Relaxed structures: Zr4Zn2In5

One point defect at a time was put into Zr4Zn2In5: Zr vacancy (13-fold site); Zn interstitial. The perfect cell has 33 atoms. Its lattice was held, and the atoms relaxed.

A neutral Zr vacancy (13-fold site) in Zr4Zn2In5 (P2/m), 33-atom cell, relaxed in r2SCAN:
32
Lattice="-7.4792 0 0.0653 0.7249 0 -9.5226 0 -9.6645 0" pbc="T T T"
In -6.721 -7.982 -9.421
In -6.721 -1.682 -9.421
Zr -4.364 -6.446 -8.281
Zr -4.364 -3.219 -8.281
In -1.839 -8.14 -8.001
In -1.79 -4.832 -7.984
In -1.839 -1.524 -8.001
In -6.496 -8.071 -6.511
In -6.548 -4.832 -6.507
In -6.496 -1.594 -6.511
Zn -3.76 -8.14 -5.959
Zn -3.761 -4.832 -5.976
Zn -3.76 -1.525 -5.959
Zr -1.464 -6.461 -5.309
Zr -1.464 -3.203 -5.309
Zr -1.376 0 -5.252
Zr -5.32 -6.452 -4.201
Zr -5.32 -3.213 -4.201
Zr -5.313 0 -4.085
Zn -3.008 -8.03 -3.503
Zn -3.017 -4.832 -3.518
Zn -3.008 -1.634 -3.503
In -0.244 -4.832 -2.974
In -0.213 -8.027 -2.926
In -0.213 -1.637 -2.926
In -4.978 -4.832 -1.503
In -4.95 -8.074 -1.427
In -4.95 -1.59 -1.427
Zr -2.411 -6.445 -1.183
Zr -2.411 -3.22 -1.183
Zr -2.339 0 -1.228
In -0.01 -4.832 -0.016

A neutral Zr vacancy (13-fold site) in Zr4Zn2In5 (P2/m), 33-atom cell, relaxed in PBEsol:
32
Lattice="-7.4139 0 0.0567 0.7081 0 -9.461 0 -9.5348 0" pbc="T T T"
In -6.673 -7.896 -9.366
In -6.673 -1.639 -9.366
Zr -4.333 -6.357 -8.243
Zr -4.333 -3.178 -8.243
In -1.833 -8.026 -7.95
In -1.833 -1.509 -7.95
In -1.776 -4.767 -7.929
In -6.441 -7.962 -6.481
In -6.488 -4.767 -6.482
In -6.441 -1.573 -6.481
Zn -3.73 -8.021 -5.927
Zn -3.729 -4.767 -5.941
Zn -3.73 -1.514 -5.927
Zr -1.44 -6.373 -5.279
Zr -1.44 -3.161 -5.279
Zr -1.356 0 -5.226
Zr -5.296 -6.363 -4.175
Zr -5.296 -3.172 -4.175
Zr -5.287 0 -4.066
Zn -2.992 -7.923 -3.484
Zn -3 -4.767 -3.498
Zn -2.992 -1.612 -3.484
In -0.222 -7.918 -2.902
In -0.253 -4.767 -2.949
In -0.222 -1.616 -2.902
In -4.941 -4.767 -1.503
In -4.91 -7.964 -1.427
In -4.91 -1.571 -1.427
Zr -2.387 -6.356 -1.17
Zr -2.387 -3.179 -1.17
Zr -2.318 0 -1.219
In -0.008 -4.767 -0.015

A neutral Zn interstitial in Zr4Zn2In5 (P2/m), 33-atom cell, relaxed in r2SCAN:
34
Lattice="-7.4792 0 0.0653 0.7249 0 -9.5226 0 -9.6645 0" pbc="T T T"
In 0.684 -7.764 -9.394
In 0.684 -1.9 -9.394
Zr -4.412 0 -8.368
Zr -4.342 -6.418 -8.235
Zr -4.342 -3.247 -8.235
In -1.816 -8.084 -7.979
In -1.764 -4.832 -7.982
In -1.816 -1.58 -7.979
In -6.506 -8.077 -6.478
In -6.526 -4.832 -6.505
In -6.506 -1.588 -6.478
Zn -3.774 -8.122 -5.957
Zn -3.774 -1.543 -5.957
Zn -3.755 -4.832 -5.949
Zr -1.469 -6.443 -5.345
Zr -1.469 -3.221 -5.345
Zr -1.43 0 -5.307
Zr -5.293 -6.438 -4.197
Zr -5.293 -3.227 -4.197
Zr -5.392 0 -4.096
Zn -3.01 -8.097 -3.518
Zn -2.993 -4.832 -3.525
Zn -3.01 -1.567 -3.518
In -0.311 -7.872 -3.035
In -0.235 -4.832 -2.984
In -0.311 -1.793 -3.035
In -4.836 -7.932 -1.469
In -4.971 -4.832 -1.5
In -4.836 -1.733 -1.469
Zn -6.78 0 -1.385
Zr -2.378 -6.4 -1.186
Zr -2.378 -3.265 -1.186
Zr -2.243 0 -1.187
In -7.45 -4.832 0.053

A neutral Zn interstitial in Zr4Zn2In5 (P2/m), 33-atom cell, relaxed in PBEsol:
34
Lattice="-7.4139 0 0.0567 0.7081 0 -9.461 0 -9.5348 0" pbc="T T T"
In 0.667 -7.664 -9.327
In 0.667 -1.871 -9.327
Zr -4.384 0 -8.333
Zr -4.311 -6.33 -8.196
Zr -4.311 -3.205 -8.196
In -1.808 -7.977 -7.926
In -1.75 -4.767 -7.931
In -1.808 -1.558 -7.926
In -6.468 -4.767 -6.477
In -6.449 -7.967 -6.446
In -6.449 -1.568 -6.446
Zn -3.742 -8.015 -5.924
Zn -3.723 -4.767 -5.916
Zn -3.742 -1.52 -5.924
Zr -1.449 -6.357 -5.319
Zr -1.449 -3.178 -5.319
Zr -1.408 0 -5.276
Zr -5.265 -6.351 -4.172
Zr -5.265 -3.183 -4.172
Zr -5.367 0 -4.071
Zn -2.995 -7.992 -3.499
Zn -2.975 -4.767 -3.505
Zn -2.995 -1.542 -3.499
In -0.324 -7.762 -3.013
In -0.243 -4.767 -2.963
In -0.324 -1.773 -3.013
In -4.795 -7.819 -1.467
In -4.931 -4.767 -1.501
In -4.795 -1.716 -1.467
Zn -6.721 0 -1.393
Zr -2.357 -6.311 -1.17
Zr -2.357 -3.223 -1.17
Zr -2.226 0 -1.169
In -7.382 -4.767 0.042
